Relaxed structures from a DFT study of a Si dangling bond (backed by three Si, a centre of the Pb family) near the interface of SiO2 on Si(001) under 1.5% biaxial tension

They can include metastable forms and reference structures, such as a clean host or a free molecule. Learned potentials proposed many of the starting structures, and made any amorphous part.

A periodic cell (H5O69Si133, charge -1), relaxed in r2SCAN:
207
Lattice="11.0519 0 0 0 11.0519 0 0.5807 0.1501 29.684" pbc="T T T"
O 2.857 8.314 0.154
O 8.45 2.739 0.253
Si 4.462 4.179 0.644
Si 1.697 7.212 0.606
Si 3.983 9.445 0.627
Si 1.319 1.278 0.704
Si 9.301 9.246 0.717
Si 7.358 1.599 0.763
Si 9.569 3.814 0.843
Si 7.59 7.501 0.754
Si 2.874 5.504 1.843
Si 8.451 5.598 1.949
Si 0.099 8.329 1.949
Si 5.674 8.33 1.912
Si 2.87 0.017 1.964
Si 5.763 2.815 2.039
Si 0.056 2.641 2.147
Si 8.428 11.009 2.058
Si 4.302 6.87 3.239
Si 4.298 1.399 3.298
Si 1.516 4.138 3.285
Si 9.868 6.885 3.343
Si 1.479 9.7 3.329
Si 7.089 4.226 3.372
Si 6.957 9.708 3.367
Si 9.783 1.278 3.479
Si 2.906 2.774 4.648
Si 2.905 8.272 4.603
Si 8.412 8.286 4.645
Si 5.628 0.035 4.717
Si 8.428 2.773 4.711
Si 0.174 5.507 4.69
Si 5.65 5.548 4.686
Si 0.146 11.006 4.775
Si 1.531 1.39 6.034
Si 9.835 4.131 6.041
Si 4.279 4.151 6.022
Si 1.551 6.905 6.012
Si 7.043 6.922 6.027
Si 4.252 9.659 6.01
Si 7.029 1.407 6.052
Si 9.782 9.632 6.057
Si 0.15 2.752 7.398
Si 5.655 2.782 7.384
Si 2.913 5.53 7.385
Si 8.432 5.519 7.358
Si 5.654 8.303 7.372
Si 11.193 8.259 7.367
Si 2.89 11.044 7.369
Si 8.417 11.055 7.386
Si 4.271 1.386 8.7
Si 9.807 1.373 8.749
Si 1.537 4.134 8.732
Si 7.055 4.151 8.727
Si 4.293 6.916 8.744
Si 9.82 6.88 8.713
Si 1.505 9.661 8.715
Si 7.024 9.685 8.733
Si 8.424 8.267 10.031
Si 2.925 2.756 10.077
Si 8.419 2.766 10.093
Si 5.689 5.529 10.083
Si 11.198 5.502 10.064
Si 2.893 8.305 10.08
Si 11.193 11.03 10.083
Si 5.63 11.085 10.062
Si 1.553 1.359 11.415
Si 6.984 1.411 11.431
Si 4.317 4.14 11.431
Si 9.825 4.144 11.435
Si 1.529 6.875 11.407
Si 7.069 6.914 11.431
Si 9.783 9.63 11.39
Si 4.258 9.725 11.427
Si 11.23 2.738 12.728
Si 11.154 8.217 12.725
Si 5.666 8.338 12.706
Si 8.331 10.992 12.675
Si 2.962 5.536 12.76
Si 8.454 5.53 12.804
Si 5.649 2.796 12.87
Si 2.899 11.077 12.853
Si 9.744 1.315 13.904
Si 1.493 9.546 14.044
Si 1.594 4.116 14.071
Si 4.328 7.002 14.08
Si 6.977 9.682 14.131
Si 7.081 4.205 14.208
Si 9.826 6.889 14.193
Si 4.293 1.405 14.28
Si 11.05 10.908 15.217
Si 8.518 2.692 15.369
Si 11.296 5.47 15.436
Si 5.84 5.837 15.486
Si 8.383 8.316 15.47
Si 2.956 8.356 15.464
Si 3.093 3.021 15.597
Si 5.606 10.988 15.606
O 1.025 0.95 15.882
Si 10.269 3.701 16.607
Si 7.364 1.14 16.735
Si 4.266 4.706 16.693
Si 1.846 6.678 16.723
Si 9.529 9.91 16.717
Si 3.866 9.977 16.916
Si 0.825 2.053 17.047
O 2.338 2.656 17.063
Si 6.978 7.269 17.053
O 8.479 11.074 17.245
O 3.051 5.68 17.258
O 5.083 4.046 17.947
O 6.881 2.053 18.015
H 9.854 4.084 17.972
O 1.044 7.276 18.022
O 10.142 9.126 18.031
Si 5.405 8.729 18.104
O 11.385 1.23 18.355
Si 6.414 3.466 18.653
O 7.635 4.549 18.662
O 9.655 6.564 18.727
Si 10.742 7.784 18.734
Si 8.073 6.124 18.885
O 6.151 9.932 19.004
O 4.885 7.657 19.284
Si 11.131 1.214 19.941
O 5.961 3.165 20.166
O 11.155 8.237 20.24
O 9.535 1.16 20.295
O 4.854 0.776 20.54
O 0.754 2.563 20.505
O 7.83 6.371 20.496
Si 5.81 10.523 20.471
O 0.717 10.89 20.544
O 3.367 2.905 20.784
Si 4.687 7.795 20.881
Si 4.855 2.331 20.99
O 1.752 4.976 21.1
O 7.213 10.996 21.118
O 3.161 7.348 21.232
Si 11.101 9.553 21.18
Si 1.903 3.35 21.32
O 5.05 9.332 21.298
Si 8.76 0.238 21.394
O 9.539 9.873 21.489
O 5.64 6.814 21.754
Si 7.118 6.194 21.94
Si 2.442 6.128 22.013
O 7.061 4.638 22.432
O 5.34 2.534 22.53
O 0.81 9.236 22.569
O 8.862 1.012 22.806
O 3.583 5.321 22.838
O 1.646 2.915 22.854
O 1.398 6.731 23.093
O 7.865 7.035 23.12
Si 6.305 3.535 23.361
H 2.096 3.381 23.565
Si 0.711 8.071 23.681
O 10.228 7.74 24.001
O 7.321 2.599 24.217
Si 8.223 1.248 24.256
O 5.4 4.368 24.422
Si 4.019 5.192 24.374
Si 8.755 7.305 24.442
O 7.351 10.973 24.675
O 2.802 4.338 25.044
O 4.194 6.657 25.027
O 1.419 8.561 25.043
O 9.475 1.502 25.259
O 8.858 5.912 25.288
O 8.155 8.519 25.364
O 5.625 8.907 25.441
H 2.876 10.6 25.436
Si 7.051 9.687 25.634
O 0.818 2.752 25.871
Si 4.705 7.74 26.12
Si 2.232 9.467 26.11
Si 10.376 2.277 26.349
Si 2.099 3.637 26.32
O 9.581 3.661 26.712
Si 9.148 5.236 26.732
O 3.399 8.492 26.74
O 3.224 2.698 27.004
O 5.451 4.173 27.127
O 7.035 10.331 27.134
O 5.564 6.873 27.212
O 1.209 10.07 27.227
O 1.671 4.829 27.314
O 10.367 6.082 27.427
O 10.624 1.175 27.532
O 5.448 1.456 27.453
O 7.769 5.368 27.569
Si 4.674 2.859 27.702
Si 6.174 5.478 27.795
Si 6.251 0.236 28.184
Si 11.282 10.899 28.226
Si 0.616 5.585 28.271
O 10.156 9.883 28.826
O 1.432 6.792 28.982
H 7.881 7.408 29.004
O 5.201 10.347 28.992
O 7.329 0.953 29.15
O 4.491 3.175 29.283
O 11.111 4.497 29.319
H 2.442 2.347 29.383
O 5.885 5.409 29.396
O 1.04 0.307 29.546

A periodic cell (H5O69Si133, net moment 1 μB), relaxed in r2SCAN:
207
Lattice="11.0519 0 0 0 11.0519 0 0.5807 0.1501 29.684" pbc="T T T"
O 2.855 8.319 0.157
O 8.449 2.744 0.254
Si 4.46 4.181 0.645
Si 1.695 7.217 0.604
Si 3.981 9.45 0.625
Si 1.316 1.282 0.704
Si 9.296 9.247 0.715
Si 7.357 1.603 0.761
Si 9.567 3.819 0.843
Si 7.586 7.503 0.752
Si 2.872 5.508 1.84
Si 8.448 5.603 1.945
Si 0.096 8.333 1.946
Si 5.672 8.334 1.909
Si 2.869 0.023 1.961
Si 5.762 2.818 2.038
Si 0.055 2.646 2.146
Si 8.426 11.013 2.055
Si 4.299 6.875 3.234
Si 4.296 1.404 3.293
Si 1.514 4.144 3.282
Si 9.865 6.89 3.338
Si 1.475 9.706 3.323
Si 7.086 4.231 3.368
Si 6.954 9.713 3.362
Si 9.781 1.282 3.475
Si 2.903 2.779 4.641
Si 2.901 8.277 4.594
Si 8.409 8.291 4.638
Si 5.625 0.04 4.71
Si 8.424 2.778 4.704
Si 0.17 5.512 4.684
Si 5.646 5.554 4.68
Si 0.144 11.011 4.769
Si 1.528 1.395 6.026
Si 7.026 1.413 6.043
Si 9.831 4.136 6.032
Si 4.275 4.157 6.014
Si 1.547 6.911 6.003
Si 7.04 6.928 6.018
Si 9.778 9.638 6.049
Si 4.247 9.665 5.999
Si 8.428 5.524 7.347
Si 0.147 2.757 7.386
Si 5.651 2.788 7.374
Si 2.908 5.536 7.373
Si 5.649 8.309 7.36
Si 11.188 8.265 7.357
Si 2.888 11.049 7.359
Si 8.413 11.061 7.376
Si 4.269 1.393 8.689
Si 9.802 1.38 8.736
Si 1.531 4.14 8.719
Si 7.052 4.157 8.715
Si 4.288 6.922 8.73
Si 9.815 6.885 8.701
Si 1.501 9.666 8.702
Si 7.018 9.692 8.719
Si 8.415 8.273 10.015
Si 5.63 11.094 10.049
Si 2.919 2.762 10.061
Si 8.417 2.775 10.081
Si 5.684 5.536 10.066
Si 11.191 5.505 10.051
Si 2.885 8.309 10.065
Si 11.189 11.036 10.067
Si 1.544 1.369 11.398
Si 6.987 1.417 11.419
Si 4.315 4.144 11.411
Si 9.82 4.149 11.427
Si 1.524 6.875 11.391
Si 7.066 6.915 11.415
Si 9.779 9.631 11.368
Si 4.251 9.732 11.403
Si 11.227 2.746 12.72
Si 2.951 5.527 12.741
Si 11.133 8.207 12.701
Si 5.658 8.346 12.68
Si 8.35 11.008 12.66
Si 5.654 2.812 12.849
Si 8.446 5.535 12.795
Si 2.893 11.084 12.826
Si 9.752 1.329 13.91
Si 4.335 6.988 14.044
Si 1.453 9.571 13.995
Si 1.585 4.12 14.069
Si 6.995 9.675 14.087
Si 4.271 1.439 14.239
Si 7.074 4.216 14.205
Si 9.814 6.89 14.19
Si 11.042 10.91 15.226
Si 8.521 2.708 15.366
Si 11.274 5.457 15.437
Si 2.854 8.281 15.375
Si 5.827 5.84 15.489
Si 8.379 8.326 15.468
Si 5.674 11.07 15.514
Si 3.089 3.032 15.594
O 1.068 0.88 15.93
Si 10.28 3.676 16.614
Si 7.394 1.164 16.746
Si 4.261 4.708 16.703
Si 1.812 6.642 16.74
Si 4.116 9.733 16.676
Si 9.525 9.908 16.724
Si 0.842 2.023 17.057
O 2.355 2.632 17.062
Si 7.009 7.238 17.053
O 3.044 5.682 17.268
O 8.475 11.073 17.255
O 6.868 2.051 18.017
O 5.087 4.054 17.952
H 9.878 4.051 17.986
O 1.041 7.287 18.028
O 10.13 9.115 18.032
Si 5.486 8.671 18.189
O 11.398 1.224 18.374
Si 6.41 3.465 18.667
O 7.643 4.536 18.667
O 9.661 6.553 18.741
Si 10.737 7.784 18.752
Si 8.085 6.103 18.911
O 6.124 9.945 19.03
O 4.895 7.639 19.331
Si 11.133 1.216 19.963
O 5.956 3.159 20.174
O 11.154 8.245 20.248
O 9.535 1.157 20.303
O 0.754 2.568 20.515
O 7.816 6.368 20.506
Si 5.806 10.531 20.515
O 4.846 0.778 20.558
O 0.722 10.89 20.557
O 3.363 2.909 20.784
Si 4.685 7.787 20.937
Si 4.847 2.337 21.011
O 1.748 4.978 21.115
O 7.218 10.995 21.13
Si 11.104 9.555 21.202
Si 1.902 3.353 21.337
O 3.157 7.347 21.254
O 5.048 9.331 21.325
Si 8.765 0.243 21.415
O 9.541 9.876 21.503
O 5.645 6.81 21.791
Si 2.436 6.123 22.039
Si 7.125 6.186 21.967
O 7.067 4.627 22.438
O 5.337 2.538 22.544
O 0.82 9.232 22.581
O 8.863 1.023 22.817
O 3.585 5.316 22.849
O 1.654 2.905 22.865
O 1.395 6.73 23.115
O 7.878 7.032 23.129
Si 6.307 3.534 23.381
H 2.091 3.371 23.586
Si 0.714 8.074 23.704
O 10.229 7.75 24.01
O 7.317 2.594 24.232
Si 8.224 1.246 24.274
O 5.405 4.377 24.431
Si 4.017 5.193 24.389
Si 8.761 7.305 24.46
O 7.355 10.966 24.674
O 2.801 4.332 25.047
O 4.188 6.661 25.033
O 1.421 8.568 25.06
O 9.476 1.5 25.272
O 8.864 5.907 25.293
O 8.153 8.515 25.377
O 5.624 8.906 25.442
H 2.881 10.606 25.448
Si 7.05 9.685 25.642
O 0.816 2.753 25.875
Si 4.705 7.743 26.128
Si 2.238 9.475 26.126
Si 2.096 3.636 26.328
Si 10.377 2.278 26.362
O 9.58 3.661 26.723
Si 9.148 5.235 26.741
O 3.403 8.497 26.751
O 3.222 2.697 27.011
O 5.446 4.177 27.131
O 7.035 10.334 27.137
O 5.564 6.875 27.215
O 1.215 10.078 27.242
O 1.671 4.833 27.316
O 10.365 6.084 27.432
O 10.626 1.179 27.545
O 5.449 1.46 27.453
O 7.767 5.37 27.573
Si 4.673 2.861 27.706
Si 6.173 5.48 27.799
Si 6.249 0.24 28.185
Si 11.28 10.901 28.237
Si 0.617 5.59 28.274
O 10.152 9.883 28.826
O 1.431 6.799 28.982
H 7.877 7.41 29.002
O 5.199 10.352 28.992
O 7.328 0.956 29.153
O 4.489 3.175 29.288
O 11.114 4.502 29.324
H 2.434 2.345 29.376
O 5.884 5.411 29.401
O 1.028 0.305 29.564

A periodic cell (H5O69Si133, charge +1), relaxed in r2SCAN:
207
Lattice="11.0519 0 0 0 11.0519 0 0.5807 0.1501 29.684" pbc="T T T"
O 2.853 8.323 0.159
O 8.449 2.747 0.254
Si 4.458 4.183 0.641
Si 1.693 7.221 0.599
Si 3.98 9.454 0.621
Si 1.312 1.285 0.698
Si 7.583 7.505 0.746
Si 9.293 9.248 0.711
Si 7.357 1.607 0.757
Si 9.567 3.822 0.838
Si 2.87 5.512 1.836
Si 8.446 5.606 1.94
Si 0.093 8.336 1.941
Si 5.67 8.337 1.905
Si 2.867 0.028 1.957
Si 5.761 2.821 2.034
Si 0.055 2.651 2.143
Si 8.426 11.015 2.052
Si 4.296 6.879 3.228
Si 4.294 1.408 3.287
Si 1.512 4.149 3.277
Si 9.862 6.894 3.332
Si 1.473 9.71 3.316
Si 7.084 4.235 3.361
Si 6.952 9.717 3.356
Si 9.78 1.286 3.47
Si 2.901 2.783 4.636
Si 2.898 8.282 4.588
Si 8.406 8.295 4.631
Si 5.622 0.043 4.704
Si 8.422 2.782 4.698
Si 0.167 5.517 4.678
Si 5.644 5.558 4.673
Si 0.141 11.015 4.764
Si 1.526 1.399 6.018
Si 7.023 1.417 6.035
Si 9.829 4.14 6.025
Si 4.272 4.161 6.005
Si 1.543 6.916 5.995
Si 7.036 6.933 6.01
Si 9.775 9.642 6.041
Si 4.244 9.67 5.992
Si 8.424 5.529 7.34
Si 0.143 2.761 7.379
Si 5.648 2.792 7.366
Si 2.904 5.541 7.365
Si 5.645 8.313 7.352
Si 11.184 8.27 7.351
Si 2.884 11.055 7.353
Si 8.41 11.066 7.368
Si 4.266 1.4 8.682
Si 9.799 1.385 8.728
Si 1.527 4.144 8.709
Si 7.05 4.16 8.705
Si 4.284 6.925 8.72
Si 9.812 6.888 8.693
Si 1.496 9.67 8.694
Si 7.015 9.696 8.709
Si 11.185 5.506 10.044
Si 8.41 8.277 10.007
Si 5.63 11.1 10.04
Si 2.915 2.769 10.056
Si 8.415 2.781 10.073
Si 5.679 5.538 10.057
Si 2.88 8.31 10.056
Si 11.184 11.041 10.061
Si 1.536 1.377 11.387
Si 6.986 1.424 11.408
Si 4.315 4.149 11.407
Si 9.817 4.152 11.422
Si 1.518 6.876 11.38
Si 7.066 6.911 11.403
Si 9.775 9.631 11.36
Si 4.247 9.737 11.385
Si 11.225 2.751 12.718
Si 2.936 5.527 12.739
Si 11.124 8.202 12.693
Si 5.652 8.352 12.663
Si 8.356 11.023 12.653
Si 5.655 2.816 12.844
Si 8.441 5.537 12.795
Si 2.89 11.088 12.806
Si 9.758 1.333 13.915
Si 4.356 6.974 14.026
Si 1.44 9.588 13.965
Si 1.58 4.117 14.073
Si 7.013 9.656 14.058
Si 4.253 1.447 14.218
Si 7.076 4.21 14.204
Si 9.813 6.886 14.19
Si 11.045 10.909 15.233
Si 2.798 8.251 15.35
Si 8.528 2.711 15.374
Si 11.264 5.445 15.446
Si 5.824 5.83 15.491
Si 8.384 8.331 15.472
Si 5.702 11.104 15.485
Si 3.088 3.032 15.597
O 1.086 0.858 15.945
Si 4.3 9.547 16.497
Si 10.286 3.663 16.633
Si 4.26 4.703 16.714
Si 9.53 9.907 16.734
Si 7.415 1.173 16.765
Si 1.793 6.617 16.763
Si 7.02 7.223 17.039
Si 0.852 2.006 17.071
O 2.365 2.619 17.064
O 3.044 5.681 17.276
O 8.477 11.07 17.268
O 6.864 2.051 18.025
H 9.886 4.037 18.006
O 5.088 4.052 17.957
O 1.037 7.283 18.041
O 10.133 9.111 18.035
Si 5.51 8.652 18.234
O 11.407 1.208 18.383
Si 6.406 3.464 18.683
O 7.639 4.538 18.665
O 9.65 6.556 18.74
Si 10.732 7.785 18.77
Si 8.085 6.096 18.937
O 6.084 9.965 19.028
O 4.904 7.626 19.349
Si 11.138 1.21 19.978
O 5.955 3.16 20.185
O 9.539 1.152 20.305
O 11.146 8.245 20.261
O 0.76 2.569 20.51
O 7.809 6.368 20.519
Si 5.798 10.54 20.535
O 4.842 0.785 20.575
O 0.727 10.884 20.567
O 3.363 2.918 20.793
Si 4.844 2.346 21.033
Si 4.683 7.781 20.966
O 1.743 4.981 21.12
O 7.226 10.983 21.114
Si 11.107 9.555 21.224
Si 1.898 3.357 21.347
O 3.154 7.343 21.258
O 5.046 9.329 21.329
Si 8.768 0.246 21.425
O 9.546 9.881 21.522
O 5.649 6.809 21.808
Si 7.128 6.184 21.992
Si 2.432 6.12 22.053
O 7.072 4.624 22.449
O 5.34 2.543 22.559
O 0.83 9.227 22.593
O 8.845 1.039 22.815
O 1.644 2.903 22.869
O 3.587 5.315 22.852
O 1.397 6.729 23.127
O 7.887 7.038 23.136
Si 6.31 3.537 23.402
H 2.078 3.361 23.598
Si 0.719 8.073 23.723
O 10.233 7.753 24.019
Si 8.223 1.247 24.285
O 7.316 2.596 24.252
O 5.407 4.389 24.44
Si 4.014 5.196 24.398
Si 8.767 7.306 24.474
O 7.358 10.963 24.673
O 2.8 4.328 25.047
O 4.18 6.666 25.037
O 1.428 8.567 25.073
O 9.482 1.495 25.271
O 8.863 5.904 25.296
O 8.158 8.516 25.386
O 5.627 8.904 25.437
H 2.884 10.61 25.455
Si 7.051 9.684 25.645
O 0.816 2.752 25.875
Si 4.707 7.745 26.131
Si 2.245 9.479 26.137
Si 2.096 3.634 26.331
Si 10.379 2.277 26.364
O 9.58 3.657 26.724
Si 9.148 5.231 26.745
O 3.412 8.503 26.761
O 3.221 2.696 27.012
O 5.444 4.178 27.133
O 7.034 10.335 27.138
O 5.569 6.875 27.213
O 1.673 4.834 27.316
O 1.221 10.08 27.252
O 10.365 6.084 27.433
O 10.628 1.18 27.548
O 5.451 1.463 27.452
O 7.768 5.366 27.578
Si 4.672 2.861 27.706
Si 6.174 5.48 27.8
Si 6.249 0.243 28.184
Si 11.279 10.902 28.239
Si 0.619 5.592 28.271
O 10.149 9.882 28.824
O 1.432 6.802 28.979
H 7.872 7.411 28.998
O 5.198 10.356 28.992
O 7.328 0.956 29.153
O 4.488 3.174 29.29
O 11.119 4.507 29.327
H 2.426 2.345 29.364
O 5.883 5.414 29.402
O 1.018 0.304 29.575

A periodic cell (H5O69Si133, charge +1), relaxed in HSE06:
207
Lattice="11.0519 0 0 0 11.0519 0 0.5807 0.1501 29.684" pbc="T T T"
O 2.861 8.312 0.191
O 8.445 2.747 0.292
Si 1.701 7.211 0.626
Si 1.319 1.277 0.721
Si 4.466 4.188 0.658
Si 9.305 9.251 0.74
Si 3.983 9.445 0.65
Si 7.356 1.603 0.784
Si 7.596 7.504 0.787
Si 9.566 3.818 0.869
Si 2.882 5.512 1.862
Si 5.676 8.333 1.931
Si 2.863 0.013 1.982
Si 8.45 5.601 1.974
Si 0.099 8.329 1.964
Si 5.759 2.817 2.053
Si 8.428 11.013 2.074
Si 0.06 2.644 2.163
Si 4.292 1.402 3.303
Si 1.519 4.144 3.293
Si 4.303 6.876 3.252
Si 1.474 9.7 3.341
Si 7.083 4.229 3.382
Si 9.868 6.89 3.354
Si 6.956 9.714 3.376
Si 9.783 1.283 3.489
Si 2.904 2.778 4.649
Si 2.903 8.276 4.605
Si 8.41 8.292 4.644
Si 5.625 0.041 4.716
Si 8.425 2.778 4.711
Si 0.174 5.512 4.691
Si 5.647 5.553 4.691
Si 0.144 11.01 4.779
Si 1.529 1.396 6.028
Si 7.025 1.413 6.044
Si 9.832 4.137 6.033
Si 4.275 4.156 6.017
Si 1.549 6.911 6.007
Si 7.042 6.929 6.021
Si 4.248 9.666 6.002
Si 9.777 9.638 6.051
Si 8.43 5.525 7.344
Si 0.146 2.757 7.383
Si 5.652 2.789 7.37
Si 2.908 5.536 7.371
Si 5.649 8.31 7.356
Si 11.188 8.265 7.353
Si 2.888 11.052 7.358
Si 8.412 11.062 7.371
Si 4.27 1.397 8.682
Si 9.8 1.382 8.727
Si 1.529 4.142 8.71
Si 7.053 4.157 8.705
Si 4.287 6.923 8.721
Si 9.816 6.886 8.693
Si 1.498 9.667 8.692
Si 7.018 9.693 8.71
Si 2.918 2.767 10.049
Si 11.189 5.505 10.039
Si 2.882 8.307 10.049
Si 8.414 8.274 10
Si 5.634 11.098 10.035
Si 8.418 2.777 10.068
Si 5.683 5.536 10.05
Si 11.186 11.038 10.052
Si 9.777 9.63 11.35
Si 1.539 1.376 11.373
Si 6.989 1.422 11.404
Si 4.317 4.149 11.397
Si 9.818 4.152 11.41
Si 1.521 6.877 11.374
Si 7.068 6.911 11.392
Si 4.248 9.736 11.373
Si 5.653 8.349 12.642
Si 8.363 11.02 12.64
Si 11.227 2.751 12.696
Si 2.94 5.526 12.724
Si 11.125 8.203 12.68
Si 5.656 2.816 12.83
Si 8.443 5.535 12.775
Si 2.893 11.088 12.786
Si 9.766 1.335 13.895
Si 1.438 9.599 13.946
Si 1.581 4.116 14.048
Si 4.36 6.977 14.011
Si 7.012 9.649 14.038
Si 4.247 1.447 14.197
Si 7.075 4.215 14.183
Si 9.809 6.887 14.169
Si 11.04 10.911 15.217
Si 8.528 2.713 15.338
Si 2.784 8.242 15.319
Si 11.263 5.445 15.41
Si 5.712 11.113 15.448
Si 5.823 5.83 15.474
Si 8.372 8.318 15.45
Si 3.078 3.03 15.574
O 1.072 0.832 15.97
Si 4.342 9.504 16.431
Si 10.284 3.666 16.591
Si 7.421 1.179 16.733
Si 4.255 4.699 16.686
Si 1.787 6.607 16.736
Si 9.517 9.898 16.698
O 2.355 2.619 17.035
Si 7.02 7.214 17.033
Si 0.844 2.013 17.058
O 3.04 5.679 17.243
O 8.471 11.067 17.228
O 5.094 4.056 17.923
O 6.865 2.062 17.984
H 9.872 4.055 17.956
O 1.025 7.277 18.006
O 10.126 9.098 17.989
Si 5.51 8.644 18.222
O 11.394 1.267 18.394
Si 6.403 3.464 18.657
O 7.635 4.537 18.659
O 9.647 6.56 18.735
Si 10.729 7.787 18.741
Si 8.088 6.09 18.936
O 6.044 9.975 19.004
O 4.893 7.634 19.338
Si 11.129 1.239 19.985
O 5.937 3.146 20.15
O 11.154 8.27 20.218
O 9.533 1.176 20.318
O 0.749 2.584 20.543
O 7.819 6.355 20.517
Si 5.785 10.542 20.518
O 0.718 10.903 20.548
O 4.828 0.783 20.57
O 3.354 2.919 20.791
Si 4.834 2.345 21.016
Si 4.686 7.783 20.957
O 1.746 4.985 21.145
O 7.22 10.983 21.074
Si 11.1 9.569 21.191
O 3.164 7.339 21.257
O 5.046 9.331 21.316
Si 8.757 0.244 21.41
Si 1.9 3.363 21.365
O 9.535 9.881 21.474
O 5.665 6.823 21.791
Si 7.136 6.184 21.991
Si 2.433 6.132 22.066
O 7.057 4.629 22.449
O 5.341 2.545 22.534
O 0.809 9.241 22.563
O 8.824 0.998 22.819
O 1.667 2.901 22.886
O 3.581 5.337 22.877
O 1.391 6.759 23.118
O 7.899 7.027 23.139
Si 6.3 3.532 23.392
H 2.082 3.37 23.615
Si 0.71 8.103 23.708
O 10.229 7.78 24.02
O 7.309 2.588 24.229
Si 8.214 1.242 24.286
O 5.39 4.363 24.437
Si 4.011 5.191 24.417
Si 8.771 7.317 24.478
O 7.349 10.97 24.704
O 1.429 8.614 25.044
O 2.791 4.333 25.064
O 4.199 6.652 25.06
O 9.479 1.514 25.255
O 8.888 5.925 25.309
O 8.147 8.523 25.382
O 5.624 8.901 25.47
H 2.896 10.632 25.486
Si 7.043 9.687 25.668
O 0.817 2.749 25.894
Si 2.241 9.492 26.138
Si 4.701 7.74 26.153
Si 2.093 3.634 26.349
Si 10.373 2.278 26.362
O 9.579 3.662 26.72
Si 9.154 5.237 26.753
O 3.392 8.495 26.753
O 3.226 2.705 27.028
O 5.456 4.174 27.15
O 5.553 6.871 27.242
O 1.206 10.077 27.249
O 7.023 10.337 27.16
O 1.664 4.823 27.339
O 10.607 1.166 27.533
O 5.443 1.463 27.49
O 10.368 6.075 27.458
O 7.767 5.38 27.57
Si 4.673 2.867 27.727
Si 6.177 5.479 27.815
Si 6.246 0.243 28.214
Si 11.275 10.905 28.241
Si 0.618 5.582 28.299
O 10.161 9.886 28.855
O 1.44 6.781 29.013
H 7.89 7.4 29.04
O 5.205 10.354 29.029
O 7.326 0.956 29.18
O 4.481 3.194 29.303
H 2.473 2.346 29.422
O 11.11 4.506 29.356
O 5.9 5.406 29.416
O 1.027 0.331 29.556
